Relaxed surfaces of ULi2P2 (P-3m1)

Miller indices refer to the conventional cell with roughly a = 4.0 Å, c = 6.7 Å. A slab's termination, or an adsorbate's site, needn't be the most stable one. Unless it was free, the lattice is the bulk crystal's, which may come from another functional.

A (0001) slab (4 Li, 4 P and 2 U atoms, net moment 4 μB), relaxed in r2SCAN+rVV10:
10
Lattice="4.0333 0 0 -2.0166 3.4929 0 0 0 27.2777" pbc="T T F"
Li 2.017 1.164 7.783
P 0 2.329 8.707
U 0 0 10.276
P 2.017 1.164 11.842
Li 0 2.329 12.844
Li 2.017 1.164 14.434
P 0 2.329 15.436
U 0 0 17.002
P 2.017 1.164 18.57
Li 0 2.329 19.494
